Relaxed surfaces of Ag2Zn2F7 (Fd-3m)

Miller indices refer to the conventional cell with roughly a = 10.6 Å. A slab's termination, or an adsorbate's site, needn't be the most stable one. Unless it was free, the lattice is the bulk crystal's, which may come from another functional.

A (111) slab (8 Ag, 28 F and 8 Zn atoms, net moment 3.8 μB), relaxed in RPBE with the first 18 atoms held:
44
Lattice="7.6262 0 0 -3.8131 6.6045 0 0 0 25.2969" pbc="T T F"
Ag 0 0 10.798
Ag 3.813 0 10.798
Ag -1.907 3.302 10.798
Zn 1.907 3.302 10.798
F -1.907 5.504 11.576
F 0.36 2.409 11.87
F 3.453 2.409 11.87
F 1.907 5.088 11.87
F 4.173 0.208 13.427
F 7.266 0.208 13.427
F 5.72 2.887 13.427
Zn 0 2.202 13.911
Zn 3.813 2.202 13.911
Ag -1.907 5.504 13.911
Zn 1.907 5.504 13.911
F 1.907 1.516 14.396
F 0.36 4.195 14.396
F 3.453 4.195 14.396
F 0.432 2.451 7.058
F 3.381 2.451 7.058
F 1.907 5.005 7.058
Ag 5.72 1.101 7.269
Zn 1.907 1.168 7.627
F -1.907 3.803 7.563
Zn 0.058 4.369 7.627
Zn 3.755 4.369 7.627
F -3.379 6.354 7.563
F -0.434 6.354 7.563
F 1.907 1.477 9.65
F 0.326 4.215 9.65
F 3.487 4.215 9.65
F 5.72 1.101 10.112
F -0.363 1.992 15.949
F 4.176 1.992 15.949
F 1.907 5.923 15.949
F -1.907 5.504 16.212
Ag 1.907 1.086 17.085
Zn 5.72 1.101 17.076
Ag -0.013 4.41 17.085
Ag 3.826 4.41 17.085
F 1.907 3.302 17.613
F 4.003 0.11 17.917
F 7.436 0.11 17.917
F 5.72 3.083 17.917

A (111) slab with C added as an adsorbate (8 Ag, 1 C, 28 F and 8 Zn atoms, net moment 1.9 μB), relaxed in RPBE with the first 32 atoms held:
45
Lattice="7.6262 0 0 -3.8131 6.6045 0 0 0 25.2969" pbc="T T F"
F 0.432 2.451 5.808
F 3.381 2.451 5.808
F 1.907 5.005 5.808
Ag 5.72 1.101 6.019
F -1.907 3.803 6.313
F -3.379 6.354 6.313
F -0.434 6.354 6.313
Zn 1.907 1.168 6.377
Zn 0.058 4.369 6.377
Zn 3.755 4.369 6.377
F 1.907 1.477 8.4
F 0.326 4.215 8.4
F 3.487 4.215 8.4
F 5.72 1.101 8.862
Ag 0 0 9.548
Ag 3.813 0 9.548
Ag -1.907 3.302 9.548
Zn 1.907 3.302 9.548
F -1.907 5.504 10.326
F 0.36 2.409 10.62
F 3.453 2.409 10.62
F 1.907 5.088 10.62
F 4.173 0.208 12.177
F 7.266 0.208 12.177
F 5.72 2.887 12.177
Zn 0 2.202 12.661
Zn 3.813 2.202 12.661
Ag -1.907 5.504 12.661
Zn 1.907 5.504 12.661
F 1.907 1.516 13.146
F 0.36 4.195 13.146
F 3.453 4.195 13.146
Zn 5.72 1.101 14.989
F -0.302 2.027 14.976
F 4.115 2.027 14.976
F 1.907 5.853 14.976
Ag 1.907 1.162 16.061
Ag 0.053 4.373 16.061
Ag 3.76 4.373 16.061
F -1.907 5.504 16.229
F 1.907 3.302 16.873
F 4.615 0.463 19.329
F 6.824 0.463 19.329
F 5.72 2.376 19.329
C 5.72 1.101 19.735

A (111) slab with C added as an adsorbate (8 Ag, 1 C, 28 F and 8 Zn atoms, net moment 3.6 μB), relaxed in RPBE with the first 30 atoms held:
45
Lattice="7.6262 0 0 -3.8131 6.6045 0 0 0 25.2969" pbc="T T F"
F 4.003 0.11 6.13
F 7.436 0.11 6.13
F 5.72 3.083 6.13
F 1.907 3.302 6.434
Ag 1.907 1.086 6.962
Zn 5.72 1.101 6.971
Ag -0.013 4.41 6.962
Ag 3.826 4.41 6.962
F -1.907 5.504 7.835
F -0.363 1.992 8.098
F 4.176 1.992 8.098
F 1.907 5.923 8.098
F 1.907 1.516 9.651
F 0.36 4.195 9.651
F 3.453 4.195 9.651
Zn 0 2.202 10.136
Zn 3.813 2.202 10.136
Ag -1.907 5.504 10.136
Zn 1.907 5.504 10.136
F 4.173 0.208 10.62
F 7.266 0.208 10.62
F 5.72 2.887 10.62
F 0.36 2.409 12.177
F 3.453 2.409 12.177
F 1.907 5.088 12.177
F -1.907 5.504 12.471
Ag 0 0 13.249
Ag 3.813 0 13.249
Ag -1.907 3.302 13.249
Zn 1.907 3.302 13.249
F 5.72 1.101 14.511
F 1.907 1.51 14.462
F 0.354 4.198 14.462
F 3.459 4.198 14.462
Zn 1.907 1.171 16.423
Zn 0.061 4.368 16.423
Zn 3.753 4.368 16.423
F -1.907 3.775 16.577
F -3.403 6.368 16.577
F -0.41 6.368 16.577
Ag 5.72 1.101 16.686
F 0.41 2.438 17.022
F 3.403 2.438 17.022
F 1.907 5.03 17.022
C 5.72 1.101 18.594

A (111) slab with C added as an adsorbate (8 Ag, 1 C, 28 F and 8 Zn atoms, net moment 2.3 μB), relaxed in RPBE with the first 30 atoms held:
45
Lattice="7.6262 0 0 -3.8131 6.6045 0 0 0 25.2969" pbc="T T F"
F 4.003 0.11 6.13
F 7.436 0.11 6.13
F 5.72 3.083 6.13
F 1.907 3.302 6.434
Ag 1.907 1.086 6.962
Zn 5.72 1.101 6.971
Ag -0.013 4.41 6.962
Ag 3.826 4.41 6.962
F -1.907 5.504 7.835
F -0.363 1.992 8.098
F 4.176 1.992 8.098
F 1.907 5.923 8.098
F 1.907 1.516 9.651
F 0.36 4.195 9.651
F 3.453 4.195 9.651
Zn 0 2.202 10.136
Zn 3.813 2.202 10.136
Ag -1.907 5.504 10.136
Zn 1.907 5.504 10.136
F 4.173 0.208 10.62
F 7.266 0.208 10.62
F 5.72 2.887 10.62
F 0.36 2.409 12.177
F 3.453 2.409 12.177
F 1.907 5.088 12.177
F -1.907 5.504 12.471
Ag 0 0 13.249
Ag 3.813 0 13.249
Ag -1.907 3.302 13.249
Zn 1.907 3.302 13.249
F 5.72 1.101 14.638
C 1.907 3.302 15.254
F 1.907 2.024 15.828
F 0.799 3.942 15.828
F 3.014 3.942 15.828
Ag 5.72 1.101 16.925
F -1.907 3.847 18.115
F -3.341 6.332 18.115
F -0.472 6.332 18.115
Zn 1.907 1.121 18.31
Zn 0.018 4.393 18.31
Zn 3.795 4.393 18.31
F 0.463 2.469 18.605
F 3.35 2.469 18.605
F 1.907 4.969 18.605

A (111) slab with C added as an adsorbate (8 Ag, 1 C, 28 F and 8 Zn atoms, net moment 2 μB), relaxed in RPBE with the first 30 atoms held:
45
Lattice="7.6262 0 0 -3.8131 6.6045 0 0 0 25.2969" pbc="T T F"
F 4.003 0.11 6.13
F 7.436 0.11 6.13
F 5.72 3.083 6.13
F 1.907 3.302 6.434
Ag 1.907 1.086 6.962
Zn 5.72 1.101 6.971
Ag -0.013 4.41 6.962
Ag 3.826 4.41 6.962
F -1.907 5.504 7.835
F -0.363 1.992 8.098
F 4.176 1.992 8.098
F 1.907 5.923 8.098
F 1.907 1.516 9.651
F 0.36 4.195 9.651
F 3.453 4.195 9.651
Zn 0 2.202 10.136
Zn 3.813 2.202 10.136
Ag -1.907 5.504 10.136
Zn 1.907 5.504 10.136
F 4.173 0.208 10.62
F 7.266 0.208 10.62
F 5.72 2.887 10.62
F 0.36 2.409 12.177
F 3.453 2.409 12.177
F 1.907 5.088 12.177
F -1.907 5.504 12.471
Ag 0 0 13.249
Ag 3.813 0 13.249
Ag -1.907 3.302 13.249
Zn 1.907 3.302 13.249
F 2.04 1.792 14.744
F 1.02 4.355 14.857
F 4.193 3.788 15.049
F 4.635 0.591 15.733
Zn 3.454 2.11 15.989
Zn 0.868 5.342 16.539
F -1.31 5.496 16.711
Zn 4.563 4.81 16.776
F 2.948 5.819 16.975
F 3.935 3.056 17.615
F 0.816 4.659 18.361
Ag 2.193 5.438 19.782
C 3.371 6.201 21.247
F 0.093 0.815 21.264
F 3.771 5.576 22.354

A (111) slab with O added as an adsorbate (8 Ag, 28 F, 1 O and 8 Zn atoms, net moment 3.9 μB), relaxed in RPBE with the first 32 atoms held:
45
Lattice="7.6262 0 0 -3.8131 6.6045 0 0 0 25.2969" pbc="T T F"
F 0.432 2.451 5.808
F 3.381 2.451 5.808
F 1.907 5.005 5.808
Ag 5.72 1.101 6.019
F -1.907 3.803 6.313
F -3.379 6.354 6.313
F -0.434 6.354 6.313
Zn 1.907 1.168 6.377
Zn 0.058 4.369 6.377
Zn 3.755 4.369 6.377
F 1.907 1.477 8.4
F 0.326 4.215 8.4
F 3.487 4.215 8.4
F 5.72 1.101 8.862
Ag 0 0 9.548
Ag 3.813 0 9.548
Ag -1.907 3.302 9.548
Zn 1.907 3.302 9.548
F -1.907 5.504 10.326
F 0.36 2.409 10.62
F 3.453 2.409 10.62
F 1.907 5.088 10.62
F 4.173 0.208 12.177
F 7.266 0.208 12.177
F 5.72 2.887 12.177
Zn 0 2.202 12.661
Zn 3.813 2.202 12.661
Ag -1.907 5.504 12.661
Zn 1.907 5.504 12.661
F 1.907 1.516 13.146
F 0.36 4.195 13.146
F 3.453 4.195 13.146
F -0.528 2.236 14.657
F 4.023 1.483 14.894
F 2.071 5.917 14.95
F -2.004 5.561 15.061
Ag 1.876 1.063 15.758
Zn 5.829 1.15 15.805
Ag 3.753 4.424 15.839
Ag -0.16 4.007 16.07
F 1.989 3.151 16.377
F 5.406 2.981 16.717
F -0.077 0.636 16.793
F 0.16 6.536 17.612
O 0.119 5.123 17.829

A (111) slab (8 Ag, 28 F and 8 Zn atoms, net moment 3.9 μB), relaxed in RPBE with the first 32 atoms held:
44
Lattice="7.6262 0 0 -3.8131 6.6045 0 0 0 25.2969" pbc="T T F"
F 0.432 2.451 5.808
F 3.381 2.451 5.808
F 1.907 5.005 5.808
Ag 5.72 1.101 6.019
F -1.907 3.803 6.313
F -3.379 6.354 6.313
F -0.434 6.354 6.313
Zn 1.907 1.168 6.377
Zn 0.058 4.369 6.377
Zn 3.755 4.369 6.377
F 1.907 1.477 8.4
F 0.326 4.215 8.4
F 3.487 4.215 8.4
F 5.72 1.101 8.862
Ag 0 0 9.548
Ag 3.813 0 9.548
Ag -1.907 3.302 9.548
Zn 1.907 3.302 9.548
F -1.907 5.504 10.326
F 0.36 2.409 10.62
F 3.453 2.409 10.62
F 1.907 5.088 10.62
F 4.173 0.208 12.177
F 7.266 0.208 12.177
F 5.72 2.887 12.177
Zn 0 2.202 12.661
Zn 3.813 2.202 12.661
Ag -1.907 5.504 12.661
Zn 1.907 5.504 12.661
F 1.907 1.516 13.146
F 0.36 4.195 13.146
F 3.453 4.195 13.146
F 3.983 1.577 14.77
F -0.624 2.365 14.771
F 2.348 5.96 14.77
F -1.919 5.492 15.09
Ag 1.932 1.105 15.794
Ag -0.014 4.357 15.789
Ag 3.779 4.414 15.793
Zn 5.713 1.094 15.916
F 1.901 3.295 16.308
F 0.536 6.25 16.749
F 0 0.643 16.753
F 5.143 2.976 16.758

A (111) slab with N added as an adsorbate (8 Ag, 28 F, 1 N and 8 Zn atoms, net moment 3.5 μB), relaxed in RPBE with the first 32 atoms held:
45
Lattice="7.6262 0 0 -3.8131 6.6045 0 0 0 25.2969" pbc="T T F"
F 0.432 2.451 5.808
F 3.381 2.451 5.808
F 1.907 5.005 5.808
Ag 5.72 1.101 6.019
F -1.907 3.803 6.313
F -3.379 6.354 6.313
F -0.434 6.354 6.313
Zn 1.907 1.168 6.377
Zn 0.058 4.369 6.377
Zn 3.755 4.369 6.377
F 1.907 1.477 8.4
F 0.326 4.215 8.4
F 3.487 4.215 8.4
F 5.72 1.101 8.862
Ag 0 0 9.548
Ag 3.813 0 9.548
Ag -1.907 3.302 9.548
Zn 1.907 3.302 9.548
F -1.907 5.504 10.326
F 0.36 2.409 10.62
F 3.453 2.409 10.62
F 1.907 5.088 10.62
F 4.173 0.208 12.177
F 7.266 0.208 12.177
F 5.72 2.887 12.177
Zn 0 2.202 12.661
Zn 3.813 2.202 12.661
Ag -1.907 5.504 12.661
Zn 1.907 5.504 12.661
F 1.907 1.516 13.146
F 0.36 4.195 13.146
F 3.453 4.195 13.146
F 4.205 1.852 14.813
F -0.131 2.126 14.801
F -2.207 5.33 14.84
F 1.8 6.018 14.813
Zn 5.916 1.214 15.758
Ag 3.711 4.344 15.794
Ag 1.79 1.031 15.865
Ag -0.119 4.336 15.865
F 1.946 3.325 16.541
N -0.663 6.222 16.733
F 7.361 0.201 16.782
F 5.761 2.972 16.782
F -0.534 6.296 18.075

A (111) slab (8 Ag, 28 F and 8 Zn atoms, net moment 1.9 μB), relaxed in RPBE with the first 32 atoms held:
44
Lattice="7.6262 0 0 -3.8131 6.6045 0 0 0 25.2969" pbc="T T F"
F 0.432 2.451 5.808
F 3.381 2.451 5.808
F 1.907 5.005 5.808
Ag 5.72 1.101 6.019
F -1.907 3.803 6.313
F -3.379 6.354 6.313
F -0.434 6.354 6.313
Zn 1.907 1.168 6.377
Zn 0.058 4.369 6.377
Zn 3.755 4.369 6.377
F 1.907 1.477 8.4
F 0.326 4.215 8.4
F 3.487 4.215 8.4
F 5.72 1.101 8.862
Ag 0 0 9.548
Ag 3.813 0 9.548
Ag -1.907 3.302 9.548
Zn 1.907 3.302 9.548
F -1.907 5.504 10.326
F 0.36 2.409 10.62
F 3.453 2.409 10.62
F 1.907 5.088 10.62
F 4.173 0.208 12.177
F 7.266 0.208 12.177
F 5.72 2.887 12.177
Zn 0 2.202 12.661
Zn 3.813 2.202 12.661
Ag -1.907 5.504 12.661
Zn 1.907 5.504 12.661
F 1.907 1.516 13.146
F 0.36 4.195 13.146
F 3.453 4.195 13.146
F -0.919 1.671 14.496
F -2.001 5.45 14.81
Ag 3.95 4.482 15.873
F 1.821 3.253 16.258
Zn 6.294 1.432 16.365
F 4.284 1.94 16.365
F 1.915 6.042 16.365
Ag 2.319 1.289 16.864
Ag 0.369 4.666 16.864
F 0.331 0.751 17.273
F -1.09 3.214 17.273
F -0.841 6.119 17.712
